Relaxed surfaces of ErGaS3 (Ama2)

Miller indices refer to the conventional cell with roughly a = 3.9 Å, b = 22.2 Å, c = 6.4 Å. A slab's termination, or an adsorbate's site, needn't be the most stable one. Unless it was free, the lattice is the bulk crystal's, which may come from another functional.

A (010) slab (4 Er, 4 Ga and 12 S atoms), relaxed in r2SCAN+rVV10:
20
Lattice="3.8306 0 0 0 6.2777 0 0 0 32.9548" pbc="T T F"
S 0.958 1.8 7.615
S 2.873 4.929 8.47
Ga 2.873 2.707 8.568
Er 0.958 6.271 9.671
S 2.873 1.666 10.666
S 0.958 4.804 11.956
Er 2.873 3.132 12.957
Ga 0.958 5.857 14.048
S 0.958 1.801 14.181
S 2.873 4.949 14.992
S 0.958 4.949 17.963
S 2.873 1.801 18.774
Ga 2.873 5.857 18.907
Er 0.958 3.132 19.998
S 2.873 4.804 20.999
S 0.958 1.666 22.288
Er 2.873 6.271 23.284
Ga 0.958 2.707 24.387
S 0.958 4.929 24.485
S 2.873 1.8 25.34
